Relaxed structures: Fm-3m Li2O(111) on I-42d CuGaSe2(101)

8 cells of Li2O(111) on 2 of CuGaSe2(101), with [1-21] along [010]; the film is strained by +0.1% and −4.1% in the plane and +1.2% along its normal. The learned potential PET-MAD placed the film on the substrate, for up to three pairs of terminations. DFT then relaxed up to 6 Å on each side of the interface, with the rest of the substrate held and the rest of the film rigid, and the same atoms of each slab alone.

The interface (20 Cu, 20 Ga, 112 Li, 56 O and 40 Se atoms), relaxed in r2SCAN+rVV10:
248
Lattice="5.5943 0 0 0 12.3769 0 0 0 57.6" pbc="T T F"
Se 4.212 5.305 7.257
Se 1.415 11.493 7.257
Se 1.314 2.914 8.268
Se 4.111 9.103 8.268
Ga 2.404 0.838 8.445
Ga 5.201 7.027 8.445
Ga 2.785 4.657 9.042
Ga 5.582 10.845 9.042
Se 4.281 0.423 9.821
Se 1.484 6.612 9.821
Cu 0.112 2.336 10.261
Cu 2.91 8.524 10.261
Se 4.198 4.105 10.958
Se 1.401 10.294 10.958
Cu 5.562 5.978 11.574
Cu 2.765 12.167 11.574
Se 1.393 1.666 12.192
Se 4.191 7.855 12.192
Ga 2.797 3.527 12.833
Ga 0 9.715 12.833
Se 1.377 5.39 13.457
Se 4.174 11.579 13.457
Ga 0 1.065 14.081
Ga 2.797 7.253 14.081
Se 4.196 2.938 14.724
Se 1.399 9.126 14.724
Cu 0 4.791 15.328
Cu 2.797 10.98 15.328
Se 1.42 0.466 15.952
Se 4.217 6.654 15.952
Cu 2.797 2.329 16.576
Cu 0 8.518 16.576
Se 1.399 4.183 17.18
Se 4.196 10.371 17.18
Ga 2.797 6.055 17.823
Ga 0 12.244 17.823
Se 4.174 1.73 18.447
Se 1.377 7.919 18.447
Ga 0 3.593 19.071
Ga 2.797 9.782 19.071
Se 4.196 5.466 19.714
Se 1.399 11.655 19.714
Cu 2.797 1.131 20.319
Cu 0 7.32 20.319
Se 1.42 2.994 20.942
Se 4.217 9.183 20.942
Cu 2.797 4.858 21.566
Cu 0 11.046 21.566
Se 4.196 0.523 22.171
Se 1.399 6.711 22.171
Ga 0 2.396 22.814
Ga 2.797 8.584 22.814
Se 4.174 4.259 23.438
Se 1.377 10.447 23.438
Ga 0 6.122 24.061
Ga 2.797 12.31 24.061
Se 1.399 1.806 24.704
Se 4.196 7.995 24.704
Cu 2.797 3.66 25.309
Cu 0 9.848 25.309
Se 1.42 5.523 25.933
Se 4.217 11.711 25.933
Cu 2.762 7.394 26.523
Cu 0.041 1.166 26.585
Se 4.21 3.03 27.1
Se 1.42 9.279 27.119
Ga 0.004 4.874 27.78
Ga 2.831 11.095 27.846
Se 4.26 6.818 28.282
Se 1.437 0.586 28.453
Ga 0.061 8.676 29.003
Ga 2.901 2.453 29.053
Se 1.466 4.339 29.65
Cu 2.571 6.416 29.751
Se 4.146 10.427 29.842
Cu 5.225 0.158 29.881
Se 4.279 2.041 30.893
Se 1.13 7.817 30.889
Cu 2.998 9.131 31.506
Cu 0.203 3.87 31.55
Li 3.801 4.157 33.027
Li 1.264 5.885 32.964
Li 4.126 7.223 33.005
Li 1.372 2.461 33.126
Li 1.058 8.877 33.11
Li 4.159 10.579 33.102
Li 1.244 11.973 33.138
Li 3.978 1.102 33.159
O 0.28 4.196 33.454
O 3.144 8.898 33.496
O 3.092 5.765 33.775
O 0.34 1.112 33.893
O 3.076 2.669 33.935
O 0.298 7.297 33.899
O 0.319 10.424 33.86
O 3.126 11.955 33.885
Li 4.965 2.671 34.402
Li 2.115 4.228 34.437
Li 4.969 5.714 34.392
Li 2.182 7.329 34.399
Li 2.197 10.405 34.404
Li 4.934 8.862 34.455
Li 4.996 11.986 34.543
Li 2.189 1.087 34.584
Li 0.324 1.142 35.836
Li 3.125 2.684 35.821
Li 3.121 5.766 35.763
Li 0.318 7.297 35.784
Li 0.342 10.402 35.801
Li 3.133 11.927 35.834
Li 0.317 4.207 35.929
Li 3.126 8.864 35.897
O 2.201 1.116 36.532
O 4.995 2.689 36.491
O 2.16 4.232 36.475
O 4.987 5.74 36.466
O 2.207 7.322 36.46
O 4.967 8.852 36.478
O 2.201 10.382 36.48
O 5 11.951 36.517
Li 1.272 5.787 37.146
Li 4.063 7.288 37.145
Li 1.241 8.851 37.145
Li 4.055 1.123 37.158
Li 1.272 2.654 37.172
Li 4.029 4.223 37.156
Li 4.074 10.413 37.167
Li 1.26 11.947 37.157
Li 2.211 1.121 38.483
Li 5.008 2.668 38.483
Li 2.211 4.215 38.483
Li 5.008 5.763 38.483
Li 2.211 7.31 38.483
Li 5.008 8.857 38.483
Li 2.211 10.404 38.483
Li 5.008 11.951 38.483
O 4.073 1.12 39.151
O 1.276 2.667 39.151
O 4.073 4.214 39.151
O 1.276 5.762 39.151
O 4.073 7.309 39.151
O 1.276 8.856 39.151
O 4.073 10.403 39.151
O 1.276 11.95 39.151
Li 0.339 1.121 39.822
Li 3.136 2.668 39.822
Li 0.339 4.215 39.822
Li 3.136 5.762 39.822
Li 0.339 7.309 39.822
Li 3.136 8.856 39.822
Li 0.339 10.403 39.822
Li 3.136 11.95 39.822
Li 4.076 1.121 41.15
Li 1.279 2.668 41.15
Li 4.076 4.215 41.15
Li 1.279 5.763 41.15
Li 4.076 7.31 41.15
Li 1.279 8.857 41.15
Li 4.076 10.404 41.15
Li 1.279 11.951 41.15
O 0.343 1.12 41.818
O 3.141 2.667 41.818
O 0.343 4.214 41.818
O 3.141 5.762 41.818
O 0.343 7.309 41.818
O 3.141 8.856 41.818
O 0.343 10.403 41.818
O 3.141 11.95 41.818
Li 2.203 1.121 42.488
Li 5 2.668 42.488
Li 2.203 4.215 42.488
Li 5 5.762 42.488
Li 2.203 7.309 42.488
Li 5 8.856 42.488
Li 2.203 10.403 42.488
Li 5 11.95 42.488
Li 0.346 1.121 43.816
Li 3.144 2.668 43.816
Li 0.346 4.215 43.816
Li 3.144 5.763 43.816
Li 0.346 7.31 43.816
Li 3.144 8.857 43.816
Li 0.346 10.404 43.816
Li 3.144 11.951 43.816
O 2.208 1.12 44.485
O 5.005 2.667 44.485
O 2.208 4.214 44.485
O 5.005 5.762 44.485
O 2.208 7.309 44.485
O 5.005 8.856 44.485
O 2.208 10.403 44.485
O 5.005 11.95 44.485
Li 4.068 1.121 45.155
Li 1.271 2.668 45.155
Li 4.068 4.215 45.155
Li 1.271 5.762 45.155
Li 4.068 7.309 45.155
Li 1.271 8.856 45.155
Li 4.068 10.403 45.155
Li 1.271 11.95 45.155
Li 2.222 1.12 46.465
Li 5.019 2.667 46.465
Li 2.222 4.214 46.465
Li 5.019 5.761 46.465
Li 2.222 7.308 46.465
Li 5.019 8.855 46.465
Li 2.222 10.402 46.465
Li 5.019 11.949 46.465
O 4.089 1.119 47.119
O 1.292 2.667 47.119
O 4.089 4.214 47.119
O 1.292 5.761 47.119
O 4.089 7.308 47.119
O 1.292 8.855 47.119
O 4.089 10.402 47.119
O 1.292 11.949 47.119
Li 0.354 1.119 47.789
Li 3.152 2.666 47.789
Li 0.354 4.213 47.789
Li 3.152 5.76 47.789
Li 0.354 7.307 47.789
Li 3.152 8.854 47.789
Li 0.354 10.401 47.789
Li 3.152 11.948 47.789
Li 4.105 1.122 49.108
Li 1.308 2.669 49.108
Li 4.105 4.216 49.108
Li 1.308 5.763 49.108
Li 4.105 7.311 49.108
Li 1.308 8.858 49.108
Li 4.105 10.405 49.108
Li 1.308 11.952 49.108
O 0.373 1.122 49.776
O 3.17 2.669 49.776
O 0.373 4.216 49.776
O 3.17 5.763 49.776
O 0.373 7.31 49.776
O 3.17 8.857 49.776
O 0.373 10.405 49.776
O 3.17 11.952 49.776
Li 2.245 1.12 50.42
Li 5.042 2.667 50.42
Li 2.245 4.214 50.42
Li 5.042 5.761 50.42
Li 2.245 7.308 50.42
Li 5.042 8.855 50.42
Li 2.245 10.403 50.42
Li 5.042 11.95 50.42

The strained slab of Fm-3m Li2O(111) alone (112 Li and 56 O atoms), relaxed in r2SCAN+rVV10:
168
Lattice="5.5943 0 0 0 12.3769 0 0 0 30.24" pbc="T T F"
Li 4.035 1.116 6.493
Li 1.239 2.663 6.493
Li 4.035 4.21 6.493
Li 1.238 5.757 6.493
Li 4.035 7.304 6.493
Li 1.238 8.851 6.493
Li 4.035 10.399 6.492
Li 1.238 11.946 6.492
O 0.315 1.116 7.136
O 3.112 2.663 7.136
O 0.315 4.21 7.136
O 3.112 5.757 7.136
O 0.315 7.304 7.136
O 3.112 8.852 7.136
O 0.315 10.399 7.136
O 3.112 11.946 7.136
Li 2.18 1.116 7.809
Li 4.977 2.663 7.809
Li 2.179 4.211 7.809
Li 4.977 5.757 7.809
Li 2.179 7.304 7.809
Li 4.976 8.852 7.809
Li 2.179 10.399 7.808
Li 4.976 11.946 7.809
Li 0.333 1.117 9.133
Li 3.13 2.664 9.132
Li 0.333 4.211 9.133
Li 3.13 5.758 9.133
Li 0.333 7.306 9.132
Li 3.13 8.852 9.132
Li 0.333 10.399 9.133
Li 3.13 11.947 9.133
O 2.197 1.117 9.8
O 4.994 2.664 9.8
O 2.197 4.211 9.8
O 4.994 5.758 9.8
O 2.197 7.305 9.8
O 4.994 8.853 9.8
O 2.197 10.4 9.8
O 4.994 11.947 9.8
Li 4.061 1.117 10.469
Li 1.264 2.664 10.469
Li 4.061 4.211 10.469
Li 1.263 5.758 10.469
Li 4.061 7.306 10.468
Li 1.263 8.853 10.469
Li 4.061 10.4 10.468
Li 1.263 11.947 10.469
Li 2.215 1.118 11.785
Li 5.012 2.666 11.785
Li 2.215 4.213 11.785
Li 5.012 5.76 11.785
Li 2.215 7.307 11.785
Li 5.012 8.854 11.785
Li 2.215 10.401 11.785
Li 5.012 11.948 11.785
O 4.076 1.117 12.453
O 1.279 2.665 12.453
O 4.076 4.212 12.453
O 1.279 5.759 12.453
O 4.076 7.306 12.453
O 1.279 8.853 12.453
O 4.076 10.4 12.453
O 1.279 11.947 12.453
Li 0.342 1.118 13.123
Li 3.139 2.665 13.123
Li 0.342 4.212 13.123
Li 3.139 5.759 13.123
Li 0.342 7.306 13.123
Li 3.139 8.853 13.123
Li 0.342 10.4 13.123
Li 3.139 11.948 13.123
Li 4.079 1.118 14.452
Li 1.282 2.666 14.452
Li 4.079 4.213 14.452
Li 1.282 5.76 14.452
Li 4.079 7.307 14.452
Li 1.282 8.854 14.452
Li 4.079 10.401 14.452
Li 1.282 11.948 14.452
O 0.347 1.117 15.12
O 3.144 2.665 15.12
O 0.347 4.212 15.12
O 3.144 5.759 15.12
O 0.347 7.306 15.12
O 3.144 8.853 15.12
O 0.347 10.4 15.12
O 3.144 11.947 15.12
Li 2.207 1.118 15.79
Li 5.004 2.665 15.79
Li 2.207 4.212 15.79
Li 5.004 5.759 15.79
Li 2.207 7.306 15.79
Li 5.004 8.853 15.79
Li 2.207 10.4 15.79
Li 5.004 11.948 15.79
Li 0.35 1.118 17.118
Li 3.147 2.666 17.118
Li 0.35 4.213 17.118
Li 3.147 5.76 17.118
Li 0.35 7.307 17.118
Li 3.147 8.854 17.118
Li 0.35 10.401 17.118
Li 3.147 11.948 17.118
O 2.212 1.117 17.786
O 5.009 2.665 17.786
O 2.212 4.212 17.786
O 5.009 5.759 17.786
O 2.212 7.306 17.786
O 5.009 8.853 17.786
O 2.212 10.4 17.786
O 5.009 11.947 17.786
Li 4.071 1.118 18.456
Li 1.274 2.665 18.456
Li 4.071 4.212 18.456
Li 1.274 5.759 18.456
Li 4.071 7.306 18.456
Li 1.274 8.853 18.456
Li 4.071 10.4 18.456
Li 1.274 11.948 18.456
Li 2.225 1.117 19.767
Li 5.023 2.664 19.767
Li 2.225 4.211 19.767
Li 5.023 5.758 19.767
Li 2.225 7.305 19.767
Li 5.023 8.852 19.767
Li 2.225 10.4 19.767
Li 5.023 11.947 19.767
O 4.092 1.117 20.42
O 1.295 2.664 20.42
O 4.092 4.211 20.42
O 1.295 5.758 20.42
O 4.092 7.305 20.42
O 1.295 8.852 20.42
O 4.092 10.399 20.42
O 1.295 11.947 20.42
Li 0.358 1.116 21.09
Li 3.155 2.663 21.09
Li 0.358 4.21 21.09
Li 3.155 5.757 21.09
Li 0.358 7.304 21.09
Li 3.155 8.851 21.09
Li 0.358 10.399 21.09
Li 3.155 11.946 21.09
Li 4.108 1.119 22.41
Li 1.311 2.666 22.41
Li 4.108 4.213 22.41
Li 1.311 5.761 22.41
Li 4.108 7.308 22.41
Li 1.311 8.855 22.41
Li 4.108 10.402 22.41
Li 1.311 11.949 22.41
O 0.376 1.119 23.078
O 3.173 2.666 23.078
O 0.376 4.213 23.078
O 3.173 5.761 23.078
O 0.376 7.308 23.078
O 3.173 8.855 23.078
O 0.376 10.402 23.078
O 3.173 11.949 23.078
Li 2.248 1.117 23.722
Li 5.045 2.664 23.722
Li 2.248 4.212 23.722
Li 5.045 5.759 23.722
Li 2.248 7.306 23.722
Li 5.045 8.853 23.722
Li 2.248 10.4 23.722
Li 5.045 11.947 23.722

The interface (20 Cu, 20 Ga, 112 Li, 56 O and 40 Se atoms), relaxed in r2SCAN+rVV10:
248
Lattice="5.5943 0 0 0 12.3769 0 0 0 57.6" pbc="T T F"
Se 3.815 1.667 7.09
Se 1.018 7.855 7.09
Cu 5.514 0.382 7.78
Cu 2.717 6.571 7.78
Cu 5.272 2.949 8.376
Cu 2.475 9.137 8.376
Se 4.3 5.226 8.673
Se 1.503 11.415 8.673
Ga 2.882 1.01 9.182
Ga 0.085 7.199 9.182
Se 1.42 2.841 9.927
Se 4.217 9.029 9.927
Ga 2.802 4.752 10.523
Ga 0.004 10.941 10.523
Se 4.192 0.419 11.162
Se 1.395 6.607 11.162
Cu 5.589 2.265 11.765
Cu 2.792 8.454 11.765
Se 4.217 4.126 12.389
Se 1.42 10.314 12.389
Cu 0 5.989 13.012
Cu 2.797 12.177 13.012
Se 1.399 1.654 13.617
Se 4.196 7.842 13.617
Ga 2.797 3.527 14.26
Ga 0 9.715 14.26
Se 1.377 5.39 14.884
Se 4.174 11.579 14.884
Ga 0 1.065 15.508
Ga 2.797 7.253 15.508
Se 4.196 2.938 16.151
Se 1.399 9.126 16.151
Cu 0 4.791 16.755
Cu 2.797 10.98 16.755
Se 1.42 0.466 17.379
Se 4.217 6.654 17.379
Cu 2.797 2.329 18.003
Cu 0 8.518 18.003
Se 1.399 4.183 18.607
Se 4.196 10.371 18.607
Ga 2.797 6.055 19.25
Ga 0 12.244 19.25
Se 4.174 1.73 19.874
Se 1.377 7.919 19.874
Ga 0 3.593 20.498
Ga 2.797 9.782 20.498
Se 4.196 5.466 21.141
Se 1.399 11.655 21.141
Cu 2.797 1.131 21.745
Cu 0 7.32 21.745
Se 1.42 2.994 22.369
Se 4.217 9.183 22.369
Cu 2.797 4.858 22.993
Cu 0 11.046 22.993
Se 4.196 0.523 23.597
Se 1.399 6.711 23.597
Ga 0 2.396 24.24
Ga 2.797 8.584 24.24
Se 4.174 4.259 24.864
Se 1.377 10.447 24.864
Ga 0 6.122 25.488
Ga 2.797 12.31 25.488
Se 1.41 1.801 26.132
Se 4.203 7.986 26.132
Cu 2.806 3.661 26.761
Cu 0 9.847 26.758
Se 1.425 5.54 27.339
Se 4.217 11.725 27.349
Cu 0.126 1.105 28.048
Cu 2.927 7.296 28.061
Se 4.319 3.015 28.501
Se 1.524 9.215 28.49
Ga 0.024 4.982 29.247
Ga 2.81 11.18 29.257
Ga 2.43 2.594 29.848
Ga 5.238 8.794 29.84
Se 1.319 0.533 30.044
Se 4.146 6.722 30.042
Se 1.548 4.412 30.977
Se 4.235 10.51 31.032
Li 3.343 0.055 33.31
Li 0.535 1.608 33.283
Li 3.345 6.234 33.279
Li 0.554 7.765 33.332
Li 3.318 9.33 33.272
Li 0.553 10.898 33.295
Li 3.355 3.155 33.36
Li 0.509 4.673 33.351
O 2.42 1.605 33.945
O 5.227 9.327 33.948
O 5.215 0.054 33.967
O 5.203 3.139 33.999
O 2.426 4.691 34.003
O 5.215 6.235 33.973
O 2.416 7.782 33.953
O 2.415 10.889 33.971
Li 1.481 0.061 34.625
Li 4.29 1.59 34.641
Li 1.479 3.138 34.643
Li 1.497 6.232 34.638
Li 4.274 7.786 34.619
Li 1.49 9.339 34.624
Li 4.283 10.873 34.621
Li 4.274 4.705 34.663
Li 5.235 0.046 35.962
Li 2.44 1.597 35.967
Li 5.23 3.143 35.972
Li 2.434 4.69 35.981
Li 5.238 6.247 35.965
Li 2.437 7.788 35.96
Li 5.238 9.331 35.959
Li 2.437 10.885 35.958
O 1.506 0.053 36.631
O 4.3 1.594 36.636
O 1.505 3.142 36.638
O 4.303 4.695 36.644
O 1.506 6.242 36.637
O 4.302 7.789 36.629
O 1.506 9.334 36.629
O 4.304 10.878 36.628
Li 3.371 0.048 37.3
Li 0.572 1.595 37.301
Li 3.37 3.143 37.306
Li 0.57 4.693 37.304
Li 3.371 6.243 37.301
Li 0.574 7.789 37.301
Li 3.371 9.335 37.296
Li 0.574 10.88 37.298
Li 1.525 0.051 38.626
Li 4.322 1.599 38.626
Li 1.525 3.146 38.626
Li 4.322 4.693 38.626
Li 1.525 6.24 38.626
Li 4.322 7.787 38.626
Li 1.525 9.334 38.626
Li 4.322 10.881 38.626
O 3.386 0.051 39.294
O 0.589 1.598 39.294
O 3.386 3.145 39.294
O 0.589 4.692 39.294
O 3.386 6.239 39.294
O 0.589 7.786 39.294
O 3.386 9.333 39.294
O 0.589 10.88 39.294
Li 5.246 0.051 39.965
Li 2.449 1.598 39.965
Li 5.246 3.145 39.965
Li 2.449 4.692 39.965
Li 5.246 6.239 39.965
Li 2.449 7.787 39.965
Li 5.246 9.334 39.965
Li 2.449 10.881 39.965
Li 3.389 0.051 41.293
Li 0.592 1.599 41.293
Li 3.389 3.146 41.293
Li 0.592 4.693 41.293
Li 3.389 6.24 41.293
Li 0.592 7.787 41.293
Li 3.389 9.334 41.293
Li 0.592 10.881 41.293
O 5.251 0.051 41.961
O 2.454 1.598 41.961
O 5.251 3.145 41.961
O 2.454 4.692 41.961
O 5.251 6.239 41.961
O 2.454 7.786 41.961
O 5.251 9.333 41.961
O 2.454 10.88 41.961
Li 1.517 0.051 42.631
Li 4.314 1.598 42.631
Li 1.517 3.145 42.631
Li 4.314 4.692 42.631
Li 1.517 6.239 42.631
Li 4.314 7.787 42.631
Li 1.517 9.334 42.631
Li 4.314 10.881 42.631
Li 5.254 0.051 43.959
Li 2.457 1.599 43.959
Li 5.254 3.146 43.959
Li 2.457 4.693 43.959
Li 5.254 6.24 43.959
Li 2.457 7.787 43.959
Li 5.254 9.334 43.959
Li 2.457 10.881 43.959
O 1.522 0.051 44.627
O 4.319 1.598 44.627
O 1.522 3.145 44.627
O 4.319 4.692 44.627
O 1.522 6.239 44.627
O 4.319 7.786 44.627
O 1.522 9.333 44.627
O 4.319 10.88 44.627
Li 3.381 0.051 45.298
Li 0.584 1.598 45.298
Li 3.381 3.145 45.298
Li 0.584 4.692 45.298
Li 3.381 6.239 45.298
Li 0.584 7.787 45.298
Li 3.381 9.334 45.298
Li 0.584 10.881 45.298
Li 1.536 0.05 46.608
Li 4.333 1.597 46.608
Li 1.536 3.144 46.608
Li 4.333 4.691 46.608
Li 1.536 6.238 46.608
Li 4.333 7.786 46.608
Li 1.536 9.333 46.608
Li 4.333 10.88 46.608
O 3.402 0.05 47.261
O 0.605 1.597 47.261
O 3.402 3.144 47.261
O 0.605 4.691 47.261
O 3.402 6.238 47.261
O 0.605 7.786 47.261
O 3.402 9.333 47.261
O 0.605 10.88 47.261
Li 5.262 0.049 47.932
Li 2.465 1.596 47.932
Li 5.262 3.143 47.932
Li 2.465 4.69 47.932
Li 5.262 6.237 47.932
Li 2.465 7.785 47.932
Li 5.262 9.332 47.932
Li 2.465 10.879 47.932
Li 3.418 0.052 49.251
Li 0.621 1.599 49.251
Li 3.418 3.147 49.251
Li 0.621 4.694 49.251
Li 3.418 6.241 49.251
Li 0.621 7.788 49.251
Li 3.418 9.335 49.251
Li 0.621 10.882 49.251
O 5.281 0.052 49.919
O 2.484 1.599 49.919
O 5.281 3.147 49.919
O 2.484 4.694 49.919
O 5.281 6.241 49.919
O 2.484 7.788 49.919
O 5.281 9.335 49.919
O 2.484 10.882 49.919
Li 1.558 0.05 50.563
Li 4.355 1.597 50.563
Li 1.558 3.145 50.563
Li 4.355 4.692 50.563
Li 1.558 6.239 50.563
Li 4.355 7.786 50.563
Li 1.558 9.333 50.563
Li 4.355 10.88 50.563
